Relaxed structures from a DFT study of an extra O atom in amorphous Ru70Ta30

They can include metastable forms, forms that only their symmetry keeps from distorting, and reference structures, such as a clean host or a free molecule. Many lattices were held, and may come from another functional. Learned potentials proposed many of the starting structures, and made any amorphous part.

A cell of the glass with one added O atom (1 O, 70 Ru and 30 Ta atoms), relaxed in r2SCAN:
101
Lattice="11.5309 -0.0027 -0.241 -0.001 11.5664 0.2588 -0.2352 0.2482 11.3906" pbc="T T T"
Ta 1.352 5.036 0.209
Ru 6.352 1.155 0.432
Ru 1.945 0.354 0.61
Ru 3.038 2.667 0.685
Ru 10.429 4.46 0.653
Ru 4.198 5.163 0.739
Ru 3.74 9.554 0.942
Ta 5.332 7.695 1.235
Ru 8.44 11.379 1.394
Ru 11.125 0.113 1.462
Ru 11.471 7.106 1.453
Ta 9.069 6.647 1.646
Ta 1.088 9.498 1.574
Ta 7.862 2.873 1.69
Ru 6.687 5.337 1.658
Ru 4.137 0.609 1.945
Ru 5.215 3.079 1.919
Ru 2.61 7.021 2.004
Ru 7.613 8.724 2.053
Ru 10.467 2.458 2.28
Ru 10.23 9.312 2.499
Ta 5.992 10.507 2.457
Ta 1.524 2.271 2.701
Ru 3.048 4.413 2.918
Ru 0.315 4.805 2.944
Ru 8.976 4.573 3.224
Ru 6.453 1.177 3.413
Ru 9.218 0.192 3.459
Ta 4.745 6.164 3.548
Ta 3.511 9.001 3.535
Ru 2.046 11.293 3.53
Ru 7.486 6.64 3.86
Ru 6.388 3.992 4.028
Ru 4.029 2.179 4.058
Ru 1.014 8.371 4.052
Ru 5.861 8.554 4.334
Ru 8.541 9.057 4.407
Ta 10.262 7.002 4.464
Ru 0.064 1.277 4.611
Ta 1.718 5.995 4.624
Ta 11.169 10.319 4.702
Ta 8.262 2.305 4.774
Ta 10.821 3.754 4.776
Ru 4.525 11.152 4.752
Ru 1.798 3.504 5.266
Ta 4.183 4.237 5.616
Ta 7.359 10.971 5.58
Ru 2.448 0.881 5.691
Ru 3.434 7.463 5.75
Ru 8.63 5.511 5.851
Ru 5.896 6.056 5.899
Ru 2.274 9.95 5.898
Ru 9.908 0.696 6.169
Ta 5.313 1.495 6.225
Ru 7.556 7.901 6.566
Ru 6.823 3.672 6.701
Ru 9.863 9.405 6.674
Ta 0.593 7.996 6.752
Ta 4.817 9.507 6.777
Ru -0.136 5.241 6.954
Ru 0.528 2.113 7.078
Ru 9.401 3.305 7.051
O 6.792 9.878 7.25
Ru 7.674 1.199 7.367
Ru 3.132 2.641 7.494
Ta 2.615 5.682 7.588
Ru 9.841 7.017 7.631
Ta 0.692 11.045 7.807
Ru 4.987 7.276 8.053
Ru 3.312 11.445 8.138
Ru 5.063 4.653 8.278
Ru 2.414 8.596 8.347
Ta 7.604 5.951 8.388
Ru 9.522 11.049 8.631
Ru 5.823 11.055 8.754
Ta 10.506 1.911 8.873
Ru 1.015 3.904 8.908
Ta 7.937 9.062 8.852
Ru 5.35 1.946 9.002
Ru 0.657 6.513 9.125
Ru 11.18 9.078 9.133
Ta 7.706 3.1 9.205
Ru 10.178 4.696 9.345
Ru 1.746 1.482 9.503
Ru 7.86 0.457 9.876
Ta 3.338 3.767 9.891
Ru 3.243 6.551 9.942
Ta 4.491 9.069 9.897
Ru 1.868 10.421 10.202
Ta 10.039 7.069 10.338
Ru 5.686 6.33 10.387
Ta 4.048 0.463 10.572
Ru 11.163 11.451 10.615
Ru 5.76 3.796 10.93
Ru 8.004 5.074 10.892
Ru 7.507 7.796 11.001
Ru 1.513 8.042 11.025
Ru 9.157 2.297 11.197
Ru 6.368 10.313 11.281
Ru 0.164 2.713 11.369
Ta 9.356 9.795 11.389

A cell of the glass with one added O atom (1 O, 70 Ru and 30 Ta atoms), relaxed in r2SCAN:
101
Lattice="11.5488 0.2423 -0.2556 0.2432 11.6924 0.1733 -0.2446 0.166 11.2728" pbc="T T T"
Ru 10.208 3.669 0.082
Ru 5.866 0.941 0.352
Ta 9.637 6.352 0.43
Ta 4.283 10.815 0.397
Ru 8.386 0.278 0.555
Ta 0.793 7.278 0.744
Ru 2.515 9.164 0.665
Ta 9.826 9.548 0.884
Ru 5.049 8.1 0.959
Ru 10.992 0.989 1.079
Ru 1.25 2.607 1.078
Ru 7.65 4.763 1.09
Ru 7.741 7.796 1.489
Ru 2.165 11.675 1.678
Ru 3.076 6.763 1.816
Ru 3.358 4.206 1.925
Ru 6.472 10.184 1.946
Ru 0.702 5.052 2.035
Ru 8.681 2.462 2.115
Ta 5.84 2.873 2.072
Ta 5.645 5.912 2.373
Ru 4.378 0.253 2.635
Ru 10.419 7.512 2.558
Ru 0.571 9.615 2.554
Ru 9.709 4.832 2.653
Ru 7.074 0.554 2.879
Ta 3.666 9.472 3.017
Ta 11.216 2.851 3.083
Ru 9.907 11.751 3.123
Ta 2.906 2.276 3.342
Ta 8.569 9.502 3.493
Ru 6.054 8.142 3.551
Ta 1.287 7.365 3.676
Ru 7.414 4.274 3.864
Ru 8.358 6.671 3.984
Ta 1.34 11.55 4.082
Ru 4.705 4.357 4.178
Ru 3.801 6.883 4.318
Ru 2.078 4.577 4.354
Ru 5.392 1.897 4.456
Ru 11.172 5.683 4.576
Ta 8.123 1.99 4.759
Ru 11.058 10.13 4.881
Ta 5.884 10.747 4.901
Ru 3.38 0.4 5.273
Ru 10.513 0.954 5.313
Ru 10.14 7.91 5.266
Ru 2.395 9.216 5.304
Ru 1.256 2.105 5.427
Ru 6.216 6.214 5.471
Ru 8.463 11.118 5.486
Ta 10.436 3.603 5.815
Ru 4.908 8.543 5.827
Ru 7.492 8.586 5.778
Ru 1.574 6.731 6.121
Ru 6.114 3.567 6.236
Ru 3.588 3.069 6.38
Ru 8.308 4.83 6.407
Ta 3.778 5.661 6.683
Ru 1.431 11.201 6.694
Ru 6.076 0.846 6.792
Ru 1.153 4.2 7.035
Ru 10.941 6.39 7.219
Ru 0.574 8.775 7.274
Ru 9.561 9.466 7.296
Ru 4.092 10.57 7.308
Ta 8.935 0.65 7.427
Ta 8.478 6.998 7.591
Ru 3.218 8.187 7.7
Ru 0.012 1.658 7.831
Ru 5.932 7.616 7.925
Ta 6.867 10.146 7.901
Ta 2.585 1.419 7.969
Ru 7.865 2.855 7.985
Ru 10.142 4.099 8.294
Ta 6.044 5.057 8.375
Ru 11.398 11.229 8.418
Ru 5.239 2.587 8.627
Ru 3.252 4.101 8.849
Ta 1.58 6.538 8.9
Ta 2.153 10.007 9.267
Ru 6.947 0.693 9.363
Ta 10.82 8.618 9.379
Ru 4.665 11.859 9.417
Ru 8.251 5.229 9.636
Ta 0.803 3.382 9.702
Ru 4.059 6.506 9.683
Ru 4.69 9.082 9.705
Ru 9.189 10.752 9.744
Ru 8.252 8.245 9.827
Ru 11 5.945 9.91
Ta 9.975 1.596 10.015
Ru 1.279 0.839 10.19
O 1.374 8.2 10.168
Ta 7.385 2.947 10.677
Ta 6.312 6.771 10.758
Ta 6.748 10.073 10.845
Ru 4.963 4.265 10.983
Ru 2.156 5.119 11.047
Ta 3.274 2.343 11.168
Ru 0.041 10.555 11.31

A cell of the glass after its guest was taken out (70 Ru and 30 Ta atoms), relaxed in r2SCAN:
100
Lattice="11.5488 0.2423 -0.2556 0.2432 11.6924 0.1733 -0.2446 0.166 11.2728" pbc="T T T"
Ru 10.235 3.673 0.093
Ru 5.848 0.932 0.371
Ta 4.29 10.802 0.385
Ta 9.629 6.355 0.455
Ru 2.577 9.027 0.476
Ru 8.362 0.281 0.574
Ta 0.786 7.277 0.759
Ta 9.852 9.597 0.911
Ru 5.068 8.12 0.993
Ru 11.007 0.884 1.062
Ru 1.251 2.544 1.069
Ru 7.642 4.769 1.09
Ru 7.745 7.805 1.491
Ru 2.185 11.596 1.598
Ru 3.07 6.749 1.793
Ru 3.355 4.188 1.907
Ru 0.677 5.008 2.042
Ru 6.486 10.193 1.954
Ru 8.685 2.465 2.13
Ta 5.829 2.875 2.06
Ta 5.634 5.906 2.368
Ru 0.655 9.58 2.52
Ru 10.413 7.55 2.561
Ru 4.353 0.21 2.66
Ru 9.698 4.843 2.652
Ru 7.069 0.563 2.895
Ta 3.66 9.431 2.994
Ta 11.216 2.849 3.068
Ru 9.912 11.765 3.138
Ta 2.908 2.275 3.335
Ta 8.558 9.518 3.498
Ru 6.063 8.141 3.56
Ta 1.295 7.33 3.665
Ru 7.404 4.271 3.861
Ru 8.354 6.681 3.984
Ta 1.375 11.532 4.064
Ru 4.693 4.361 4.176
Ru 2.077 4.556 4.338
Ru 3.799 6.887 4.314
Ru 5.391 1.904 4.457
Ru 11.168 5.674 4.587
Ta 8.134 1.989 4.762
Ru 11.096 10.1 4.88
Ta 5.873 10.734 4.91
Ru 3.396 0.432 5.303
Ru 10.521 0.921 5.323
Ru 10.131 7.913 5.258
Ru 2.407 9.215 5.302
Ru 1.243 2.11 5.417
Ru 6.209 6.21 5.471
Ru 8.457 11.103 5.508
Ta 10.437 3.595 5.829
Ru 4.902 8.525 5.841
Ru 7.485 8.579 5.796
Ru 1.57 6.743 6.099
Ru 6.115 3.575 6.237
Ru 3.584 3.086 6.381
Ru 8.312 4.838 6.387
Ta 3.79 5.682 6.677
Ru 1.437 11.211 6.683
Ru 6.056 0.842 6.804
Ru 1.155 4.209 7.055
Ru 10.919 6.421 7.201
Ru 9.556 9.448 7.306
Ru 4.111 10.572 7.301
Ta 8.911 0.663 7.433
Ru 0.612 8.758 7.382
Ta 8.451 6.987 7.616
Ru 3.217 8.188 7.719
Ru 0 1.674 7.824
Ta 6.87 10.141 7.909
Ta 2.579 1.45 7.97
Ru 7.868 2.873 7.983
Ru 5.923 7.604 7.964
Ru 10.144 4.136 8.31
Ta 6.04 5.063 8.395
Ru 11.358 11.253 8.377
Ru 5.233 2.61 8.622
Ta 1.568 6.495 8.82
Ru 3.272 4.163 8.853
Ta 2.166 10.082 9.217
Ru 6.944 0.718 9.381
Ta 10.846 8.634 9.392
Ru 4.674 11.893 9.412
Ta 0.795 3.408 9.704
Ru 8.263 5.233 9.656
Ru 4.642 9.118 9.72
Ru 3.954 6.604 9.805
Ru 9.172 10.759 9.754
Ru 11.025 6.028 9.921
Ru 8.273 8.237 9.852
Ta 9.992 1.597 10.043
Ru 1.252 0.835 10.168
Ta 7.386 2.956 10.68
Ta 6.298 6.788 10.754
Ta 6.753 10.057 10.848
Ru 4.962 4.293 10.976
Ta 3.286 2.353 11.136
Ru 2.121 5.142 11.059
Ru 0.096 10.42 11.212

A cell of the glass after its guest was taken out (70 Ru and 30 Ta atoms), relaxed in r2SCAN:
100
Lattice="11.5488 0.2423 -0.2556 0.2432 11.6924 0.1733 -0.2446 0.166 11.2728" pbc="T T T"
Ru 10.264 3.716 0.178
Ta 3.991 10.575 0.283
Ru 5.806 0.88 0.365
Ru 8.399 0.365 0.53
Ta 9.678 6.466 0.516
Ta 0.804 7.523 0.901
Ru 4.938 8.074 0.892
Ta 9.936 9.722 0.919
Ru 11.073 0.924 1.103
Ru 1.288 2.617 1.067
Ru 7.67 4.8 1.11
Ru 7.681 7.907 1.455
Ru 2.26 11.68 1.741
Ru 3.339 4.211 1.884
Ru 3.023 6.74 1.878
Ru 0.655 5.101 2.024
Ru 6.124 10.177 1.978
Ru 8.728 2.489 2.15
Ta 5.859 2.83 2.055
Ta 5.596 5.877 2.309
Ru 4.269 0.347 2.569
Ru 9.69 4.936 2.69
Ru 10.369 7.686 2.662
Ru 0.678 9.688 2.694
Ru 7.073 0.5 2.849
Ta 11.271 2.942 3.032
Ta 3.486 9.369 2.978
Ru 9.869 11.76 3.154
Ta 2.927 2.359 3.401
Ta 8.427 9.561 3.442
Ru 5.983 8.099 3.536
Ru 7.394 4.273 3.845
Ta 1.243 7.341 3.76
Ru 8.247 6.726 3.932
Ru 4.721 4.352 4.149
Ta 1.252 11.632 4.164
Ru 2.058 4.589 4.356
Ru 3.786 6.841 4.353
Ru 5.42 1.858 4.465
Ru 11.166 5.62 4.647
Ta 8.117 1.963 4.715
Ru 10.904 9.964 4.785
Ta 5.821 10.715 4.862
Ru 3.375 0.443 5.264
Ru 10.018 7.817 5.335
Ru 2.435 9.271 5.327
Ru 10.504 0.871 5.403
Ru 1.218 2.136 5.434
Ru 6.18 6.19 5.471
Ru 8.428 11.088 5.498
Ru 4.883 8.503 5.836
Ru 7.461 8.553 5.781
Ta 10.429 3.519 5.889
Ru 1.598 6.74 6.149
Ru 6.162 3.558 6.215
Ru 8.366 4.884 6.31
Ru 3.615 3.059 6.372
Ta 3.816 5.647 6.714
Ru 1.466 11.242 6.715
Ru 5.975 0.788 6.813
Ru 1.164 4.205 7.072
Ru 10.919 6.409 7.223
Ru 4.146 10.571 7.234
Ru 0.589 8.808 7.317
Ru 9.545 9.435 7.326
Ta 8.887 0.66 7.441
Ta 8.452 6.973 7.691
Ru 3.204 8.186 7.772
Ru 0.003 1.691 7.91
Ru 5.967 7.567 7.891
Ta 6.926 10.156 7.948
Ta 2.581 1.466 7.998
Ru 7.936 2.891 7.969
Ru 10.182 4.196 8.334
Ta 6.155 5.018 8.364
Ru 11.342 11.264 8.416
Ru 5.281 2.595 8.608
Ta 1.586 6.431 8.791
Ru 3.276 4.11 8.889
Ta 2.186 10.223 9.081
Ru 6.952 0.718 9.361
Ta 10.917 8.608 9.419
Ru 4.636 11.872 9.484
Ru 4.853 9.114 9.591
Ru 8.325 5.242 9.723
Ru 4.142 6.491 9.703
Ta 0.819 3.442 9.769
Ru 9.266 10.784 9.826
Ru 8.312 8.325 9.879
Ru 11.072 6.051 10.004
Ta 9.999 1.673 10.081
Ru 1.141 0.83 10.322
Ta 7.367 2.966 10.699
Ta 6.414 6.793 10.727
Ru 2.495 8.262 10.66
Ru 5.017 4.221 10.949
Ta 6.756 10.148 10.957
Ta 3.322 2.331 11.096
Ru 2.137 5.327 11.054
Ru 0.391 10.242 11.296

A cell of the glass (70 Ru and 30 Ta atoms), relaxed in r2SCAN:
100
Lattice="11.7576 -0.0769 0.1308 -0.0776 11.8191 0.1253 0.1297 0.1195 10.9667" pbc="T T T"
Ru 9.764 7.487 0.434
Ru 7.554 3.037 0.531
Ru 0.78 7.523 0.542
Ta 2.367 9.588 0.796
Ta 8.59 9.716 0.826
Ru 11.175 1.417 0.879
Ru 11.621 4.172 1.006
Ru 3.739 4.503 1.109
Ru 3.52 7.306 1.175
Ru 5.325 10.545 1.254
Ru 3.471 0.181 1.477
Ta 6.125 4.825 1.638
Ru 7.281 0.571 1.667
Ta 1.768 2.492 1.686
Ru 8.816 5.25 1.76
Ta 6.296 7.804 1.753
Ru 4.989 2.303 2.053
Ru 1.76 5.51 2.189
Ru 0.829 11.555 2.154
Ta 9.611 2.833 2.296
Ru 9.774 11.357 2.43
Ta 11.069 6.274 2.478
Ta 11.249 9.217 2.465
Ru 7.131 10.023 2.983
Ru 8.786 7.807 3.109
Ru 4.326 9.064 3.078
Ru 1.795 7.878 3.208
Ru 7.281 2.716 3.322
Ru 0.078 3.789 3.539
Ru 4.289 6.258 3.479
Ru 2.976 3.815 3.65
Ru 7.138 6.009 3.676
Ta 5.507 0.437 3.768
Ru 2.913 1.141 3.777
Ta 2.195 10.319 3.865
Ta 11.693 1.172 3.97
Ru 8.323 0.406 4.133
Ru 5.414 4.05 4.392
Ru 9.722 5.408 4.371
Ru 11.041 7.882 4.71
Ta 1.231 5.807 4.802
Ta 6.341 8.443 4.81
Ru 9.017 9.686 4.797
Ru 9.494 2.466 4.891
Ru 11.474 10.626 4.994
Ru 1.648 2.856 5.675
Ta 4.149 2.232 5.848
Ta 7.845 4.333 5.813
Ru 5.733 6.275 5.844
Ta 3.468 7.729 5.751
Ru 4.03 10.191 5.759
Ru 6.751 10.856 5.781
Ru 3.39 5.068 5.905
Ru 8.545 7.214 5.946
Ru 6.713 1.825 6.002
Ru 10.991 3.962 6.12
Ru 1.267 8.894 6.114
Ru 1.993 11.802 6.09
Ru 11.55 1.309 6.535
Ta 9.306 11.778 6.598
Ta 11.071 6.556 6.941
Ru 10.37 9.146 6.944
Ru 5.601 4.08 7.157
Ru 1.723 6.29 7.642
Ta 7.745 9.309 7.567
Ru 5.278 8.576 7.674
Ru 9.603 2.406 7.813
Ta 0.175 10.978 7.848
Ta 5.141 11.24 7.795
Ta 0.51 3.993 7.992
Ru 9.239 5.02 7.964
Ta 6.953 6.345 8.13
Ru 7.584 0.561 8.215
Ta 2.406 1.212 8.154
Ru 3.106 3.762 8.16
Ru 5.016 1.852 8.306
Ru 4.281 6.137 8.255
Ru 2.632 10.188 8.302
Ta 7.425 3.198 8.758
Ru 9.419 7.5 8.79
Ru 11.196 1.116 9.233
Ta 0.207 8.426 9.15
Ru 9.419 10.471 9.236
Ru 2.863 7.892 9.499
Ru 5.241 4.167 9.791
Ru 11.298 5.849 9.752
Ru 6.804 10.725 10.037
Ru 4.04 11.54 10.047
Ru 1.142 2.919 10.07
Ru 7.334 8.255 10.111
Ta 9.999 3.627 10.228
Ta 2.239 5.457 10.25
Ru 1.701 0.343 10.449
Ru 8.135 5.73 10.41
Ru 4.886 9.055 10.377
Ta 9.032 0.842 10.604
Ru 5.474 6.501 10.606
Ta 5.979 1.344 10.685
Ru 3.599 2.384 10.673
Ru 11.548 10.344 11.025

A cell of the glass with one added O atom (1 O, 70 Ru and 30 Ta atoms), relaxed in r2SCAN:
101
Lattice="11.7576 -0.0769 0.1308 -0.0776 11.8191 0.1253 0.1297 0.1195 10.9667" pbc="T T T"
Ru 9.768 7.492 0.434
Ru 0.76 7.493 0.546
Ru 7.577 3.013 0.575
Ta 2.337 9.582 0.745
Ta 8.526 9.684 0.772
Ru 11.121 1.454 0.892
Ru 11.635 4.225 0.972
Ru 3.781 4.477 1.119
Ru 5.316 10.527 1.141
Ru 3.51 7.306 1.171
Ru 3.415 0.161 1.419
Ta 1.715 2.517 1.645
Ta 6.155 4.773 1.716
Ru 7.214 0.543 1.801
Ru 8.826 5.33 1.756
Ta 6.262 7.791 1.77
Ru 0.796 11.571 2.118
Ru 4.947 2.244 2.243
Ru 1.806 5.513 2.189
Ta 9.593 2.953 2.335
Ru 9.767 11.311 2.332
Ta 11.269 9.214 2.427
Ta 11.1 6.27 2.504
Ru 7.131 9.997 3.001
Ru 8.843 7.83 3.092
Ru 4.282 9.107 3.072
Ru 1.809 7.88 3.205
Ru 7.305 2.516 3.413
Ru 0.109 3.796 3.519
Ru 4.322 6.266 3.472
Ru 2.694 1.228 3.683
Ru 3.032 3.815 3.651
Ru 7.136 6.102 3.676
Ta 5.022 11.724 3.685
Ta 2.146 10.333 3.882
Ta 11.651 1.18 3.979
Ru 8.638 0.453 4.087
Ru 5.487 4.045 4.402
Ru 9.737 5.448 4.38
Ru 11.077 7.887 4.711
Ta 1.253 5.822 4.791
Ta 6.3 8.506 4.848
Ru 9.03 9.659 4.79
Ru 9.556 2.577 4.929
Ru 11.426 10.63 4.977
O 5.377 0.555 5.517
Ru 6.894 10.998 5.645
Ru 1.714 2.853 5.663
Ta 3.454 7.636 5.74
Ta 4.199 2.201 5.833
Ru 4.025 9.963 5.811
Ta 7.891 4.438 5.852
Ru 3.432 5.03 5.904
Ru 5.748 6.296 5.858
Ru 8.55 7.244 5.972
Ru 11.092 4.039 6.115
Ru 1.285 8.948 6.125
Ru 2.035 11.793 6.099
Ru 7.073 2.053 6.167
Ru 11.591 1.365 6.562
Ta 9.372 11.778 6.658
Ta 11.086 6.58 6.949
Ru 10.389 9.168 6.953
Ru 5.603 4.1 7.161
Ta 7.681 9.356 7.482
Ru 1.728 6.25 7.626
Ru 9.555 2.458 7.749
Ta 5.093 11.351 7.653
Ru 5.285 8.572 7.785
Ta 0.212 11.004 7.848
Ru 9.268 5.05 7.987
Ta 2.418 1.251 8.142
Ta 0.469 3.972 8.052
Ta 6.963 6.375 8.145
Ru 7.584 0.564 8.236
Ru 3.112 3.774 8.154
Ru 4.313 6.138 8.308
Ru 5.027 1.897 8.383
Ru 2.635 10.126 8.357
Ta 7.417 3.23 8.812
Ru 9.399 7.55 8.785
Ta 0.197 8.452 9.141
Ru 11.105 1.092 9.237
Ru 9.367 10.461 9.192
Ru 2.784 7.828 9.502
Ru 5.222 4.162 9.813
Ru 11.276 5.886 9.751
Ru 6.714 10.684 9.915
Ru 4.05 11.53 9.981
Ru 1.126 2.866 10.065
Ru 7.31 8.244 10.093
Ta 9.992 3.606 10.236
Ta 2.232 5.375 10.273
Ru 4.831 8.985 10.338
Ru 1.651 0.294 10.365
Ru 8.169 5.736 10.409
Ta 8.974 0.806 10.623
Ru 3.623 2.366 10.694
Ru 5.495 6.47 10.652
Ta 5.982 1.318 10.777
Ru 11.481 10.347 10.974

A cell of the glass after its guest was taken out (70 Ru and 30 Ta atoms), relaxed in r2SCAN:
100
Lattice="11.7576 -0.0769 0.1308 -0.0776 11.8191 0.1253 0.1297 0.1195 10.9667" pbc="T T T"
Ru 9.785 7.502 0.419
Ru 7.567 3.021 0.546
Ru 0.773 7.513 0.535
Ta 2.356 9.589 0.755
Ta 8.57 9.685 0.811
Ru 11.136 1.47 0.927
Ru 11.611 4.215 0.986
Ru 3.789 4.507 1.089
Ru 3.532 7.325 1.158
Ru 5.311 10.53 1.2
Ru 3.422 0.169 1.44
Ru 7.225 0.516 1.718
Ta 1.738 2.524 1.675
Ta 6.154 4.776 1.715
Ru 8.827 5.326 1.743
Ta 6.261 7.796 1.759
Ru 4.909 2.263 2.221
Ru 1.789 5.508 2.166
Ru 0.815 11.58 2.151
Ta 9.512 2.921 2.349
Ta 11.296 9.213 2.432
Ru 9.781 11.326 2.384
Ta 11.098 6.277 2.497
Ru 7.146 9.984 3.013
Ru 8.84 7.821 3.093
Ru 4.3 9.08 3.105
Ru 1.826 7.878 3.192
Ru 7.171 2.398 3.434
Ru 0.073 3.79 3.518
Ru 4.318 6.272 3.464
Ru 3.012 3.822 3.642
Ru 2.788 1.188 3.712
Ru 7.135 6.099 3.672
Ta 5.171 11.803 3.75
Ta 2.172 10.319 3.887
Ta 11.63 1.183 3.975
Ru 8.555 0.406 4.149
Ru 5.467 4.052 4.383
Ru 9.716 5.423 4.372
Ru 11.065 7.89 4.702
Ta 1.258 5.827 4.778
Ru 9.014 9.647 4.822
Ru 9.508 2.555 4.915
Ta 6.293 8.499 4.852
Ru 11.421 10.637 4.978
Ru 1.716 2.853 5.663
Ru 6.791 10.968 5.723
Ta 4.22 2.151 5.778
Ta 7.849 4.379 5.821
Ru 5.738 6.284 5.843
Ta 3.468 7.712 5.755
Ru 4.03 10.19 5.79
Ru 3.409 5.051 5.89
Ru 6.837 1.92 6.048
Ru 8.55 7.22 5.96
Ru 11.064 4.014 6.107
Ru 1.291 8.939 6.13
Ru 2.002 11.822 6.088
Ru 11.577 1.371 6.56
Ta 9.36 11.783 6.657
Ta 11.088 6.566 6.934
Ru 10.383 9.16 6.959
Ru 5.592 4.073 7.148
Ta 7.722 9.34 7.515
Ru 1.73 6.264 7.62
Ru 5.266 8.55 7.691
Ru 9.599 2.458 7.798
Ta 5.181 11.249 7.786
Ta 0.201 11.002 7.851
Ta 0.49 3.981 8.034
Ru 9.251 5.043 7.957
Ta 2.435 1.234 8.139
Ru 3.101 3.766 8.144
Ta 6.962 6.367 8.116
Ru 7.598 0.576 8.233
Ru 5.016 1.858 8.303
Ru 4.295 6.126 8.281
Ru 2.619 10.171 8.35
Ta 7.424 3.221 8.777
Ru 9.413 7.52 8.781
Ta 0.209 8.443 9.139
Ru 9.408 10.463 9.224
Ru 11.142 1.108 9.259
Ru 2.835 7.859 9.486
Ru 11.297 5.871 9.736
Ru 5.23 4.145 9.792
Ru 6.796 10.719 10.011
Ru 4.051 11.536 10.034
Ru 1.125 2.9 10.08
Ru 7.332 8.255 10.089
Ta 9.979 3.635 10.244
Ta 2.238 5.424 10.256
Ru 4.877 9.026 10.329
Ru 1.67 0.336 10.399
Ru 8.14 5.743 10.405
Ta 9.005 0.829 10.619
Ru 5.51 6.479 10.617
Ta 5.979 1.344 10.727
Ru 3.61 2.374 10.699
Ru 11.521 10.352 11.006
